Relaxed crystal structures

Li2PdH6 (Fm-3m), relaxed in r2SCAN:
{"group": "Fm-3m", "cell": {"a": 6.674}, "sites": [["Pd", "4a", 0, 0, 0], ["Li", "8c", 0.25, 0.25, 0.25], ["H", "24e", 0.2423, 0, 0]]}

NdH(BH4)2 (Cm), relaxed in r2SCAN:
{"group": "Cm", "cell": {"a": 11.063, "b": 4.125, "c": 5.521, "beta": 88.55}, "sites": [["Nd", "2a", 0, 0, 0], ["B", "2a", 0.1929, 0.5, 0.0086], ["B", "2a", 0.9544, 0, 0.4914], ["H", "2a", 0.1191, 0.5, 0.1783], ["H", "2a", 0.2911, 0.5, 0.1026], ["H", "4b", 0.1842, 0.2615, 0.8797], ["H", "2a", 0.9415, 0.5, 0.9174], ["H", "4b", 0.9386, 0.2446, 0.3712], ["H", "2a", 0.0589, 0, 0.5605], ["H", "2a", 0.8779, 0, 0.6538]]}

Li3PdH7 (Cm), relaxed in r2SCAN:
{"group": "Cm", "cell": {"a": 7.415, "b": 6.135, "c": 4.79, "beta": 74.86}, "sites": [["Pd", "2a", 0, 0, 0], ["H", "2a", 0.1611, 0, 0.1854], ["H", "4b", 0.8833, 0.1927, 0.2046], ["H", "2a", 0.8508, 0, 0.8179], ["H", "4b", 0.1152, 0.1901, 0.7974], ["H", "2a", 0.4899, 0, 0.5128], ["Li", "2a", 0.3955, 0, -0.1041], ["Li", "4b", 0.1073, 0.257, 0.4021]]}

Na3PdH7 (R-3m), relaxed in r2SCAN:
{"group": "R-3m", "cell": {"a": 6.85, "c": 9.014}, "sites": [["Na", "9d", 0.5, 0, 0.5], ["Pd", "3b", 0, 0, 0.5], ["H", "3a", 0, 0, 0], ["H", "18h", 0.1138, 0.8862, 0.5981]]}

NdAlH6 (R-3), relaxed in r2SCAN:
{"group": "R-3", "cell": {"a": 6.399, "c": 6.178}, "sites": [["Al", "3a", 0, 0, 0], ["Nd", "3b", 0, 0, 0.5], ["H", "18f", 0.1467, 0.9095, 0.1765]]}
